Relaxed structures: I-42d SiO2(001) on Fm-3m Tl2PtCl6(100)

2 cells of SiO2(001) on 1 of Tl2PtCl6(100), with [110] along [011]; the film is strained by −0.8% and −0.8% in the plane and +0.5% along its normal. The learned potential PET-MAD placed the film on the substrate, for up to three pairs of terminations. DFT then relaxed up to 6 Å on each side of the interface, with the rest of the substrate held and the rest of the film rigid, and the same atoms of each slab alone.

The interface (24 Cl, 40 O, 4 Pt, 20 Si and 8 Tl atoms), relaxed in r2SCAN+rVV10:
96
Lattice="6.8572 0 0 0 6.8572 0 0 0 51.2" pbc="T T F"
Cl 3.421 3.421 6.555
Tl 3.414 6.856 6.882
Cl 1.784 1.765 8.918
Cl 5.074 1.772 8.905
Pt 3.425 3.422 8.892
Cl 1.772 5.069 8.912
Cl 5.062 5.084 8.909
Cl 3.431 3.424 11.232
Tl 0.006 3.426 11.337
Tl 3.431 6.853 11.405
Cl 6.855 6.856 11.482
Pt 0 0 13.818
Cl 1.646 1.646 13.818
Cl 5.212 1.646 13.818
Cl 1.646 5.212 13.818
Cl 5.212 5.212 13.818
Cl 0 0 16.145
Tl 3.429 0 16.242
Tl 0 3.429 16.242
Cl 3.429 3.429 16.339
Cl 1.783 1.783 18.666
Cl 5.074 1.783 18.666
Pt 3.429 3.429 18.666
Cl 1.783 5.074 18.666
Cl 5.074 5.074 18.666
Cl 3.448 3.433 20.992
Tl 3.422 0.005 21.135
Tl 6.789 3.42 21.144
Cl 6.686 6.826 21.253
Cl 1.647 1.664 23.299
Cl 1.702 5.217 23.365
Pt 0.032 6.853 23.509
Cl 5.248 1.618 23.673
Cl 5.27 5.202 23.696
Tl 0.724 3.391 25.785
Cl 0.578 6.856 25.895
O 2.794 2.436 26.237
O 5.042 1.346 27.244
Si 3.729 2.353 27.472
Si 6.229 0.381 27.626
O 4.226 3.846 27.963
O 5.971 5.76 28.183
O 0.454 1.156 28.505
O 3.067 1.673 28.817
Si 5.029 4.721 29.032
Si 1.687 1.348 29.537
O 5.835 3.657 29.94
O 4.195 5.712 29.994
O 1.854 6.838 30.383
O 1.286 2.566 30.514
Si 6.744 3.078 31.132
Si 3.203 6.311 31.108
O 3.801 0.679 31.977
O 6.091 1.856 31.965
O 0.214 4.306 32.115
O 2.799 5.097 32.081
Si 4.948 1.276 32.96
Si 1.519 4.705 32.96
O 5.423 0.036 33.876
O 4.47 2.514 33.875
O 1.994 3.465 33.876
O 1.041 5.943 33.875
Si 3.233 2.99 34.793
Si 6.662 6.419 34.793
O 0.282 0.801 35.708
O 2.76 1.754 35.714
O 3.71 4.229 35.708
O 6.189 5.182 35.714
Si 1.519 1.276 36.626
Si 4.948 4.705 36.626
O 1.994 0.036 37.542
O 1.041 2.514 37.541
O 5.423 3.465 37.542
O 4.47 5.943 37.541
Si 6.662 2.99 38.459
Si 3.233 6.419 38.459
O 3.738 0.798 39.365
O 6.19 1.791 39.419
O 0.309 4.227 39.365
O 2.761 5.219 39.419
Si 5.008 1.143 40.297
Si 1.58 4.571 40.297
O 2.161 3.236 40.978
O 5.589 6.664 40.978
O 4.52 2.155 41.457
O 1.091 5.583 41.457
Si 3.147 2.662 42.122
Si 6.575 6.091 42.122
O 2.336 1.462 42.845
O 5.764 4.891 42.845
O 0.039 0.364 43.224
O 3.467 3.793 43.224
Si 0.973 1.563 43.707
Si 4.401 4.992 43.707
O 0.566 2.681 44.637
O 3.995 6.109 44.637

The strained slab of I-42d SiO2(001) alone (40 O and 20 Si atoms), relaxed in r2SCAN+rVV10:
60
Lattice="6.8572 0 0 0 6.8572 0 0 0 32" pbc="T T F"
O 2.611 2.292 6.946
O 5.082 1.441 7.863
Si 3.653 2.401 8.044
Si 6.133 0.511 8.502
O 4.214 3.908 8.484
O 5.99 5.822 8.761
O 0.612 1.148 8.986
O 3.219 1.75 9.531
Si 5.029 4.722 9.57
Si 1.787 1.378 10.102
O 5.848 3.653 10.462
O 4.251 5.728 10.575
O 1.881 6.838 10.918
O 1.275 2.552 11.075
Si 6.736 3.08 11.675
Si 3.213 6.303 11.663
O 3.785 0.67 12.55
O 6.067 1.856 12.496
O 2.791 5.085 12.621
O 0.205 4.303 12.665
Si 4.942 1.274 13.51
Si 1.513 4.703 13.51
O 5.417 0.034 14.426
O 4.463 2.513 14.425
O 1.988 3.463 14.426
O 1.035 5.941 14.425
Si 3.227 2.989 15.343
Si 6.656 6.417 15.343
O 0.276 0.799 16.258
O 2.754 1.752 16.264
O 3.704 4.228 16.258
O 6.183 5.181 16.264
Si 1.513 1.274 17.176
Si 4.942 4.703 17.176
O 1.988 0.034 18.092
O 1.035 2.513 18.091
O 5.417 3.463 18.092
O 4.463 5.941 18.091
Si 6.656 2.989 19.009
Si 3.227 6.417 19.009
O 3.732 0.797 19.915
O 0.303 4.225 19.915
O 6.184 1.789 19.97
O 2.755 5.218 19.97
Si 5.002 1.141 20.847
Si 1.574 4.57 20.847
O 2.154 3.234 21.528
O 5.583 6.663 21.528
O 4.514 2.153 22.007
O 1.085 5.582 22.007
Si 3.141 2.661 22.672
Si 6.569 6.089 22.672
O 2.329 1.46 23.395
O 5.758 4.889 23.395
O 0.033 0.363 23.774
O 3.461 3.791 23.774
Si 0.966 1.561 24.257
Si 4.395 4.99 24.257
O 0.56 2.679 25.187
O 3.989 6.108 25.187
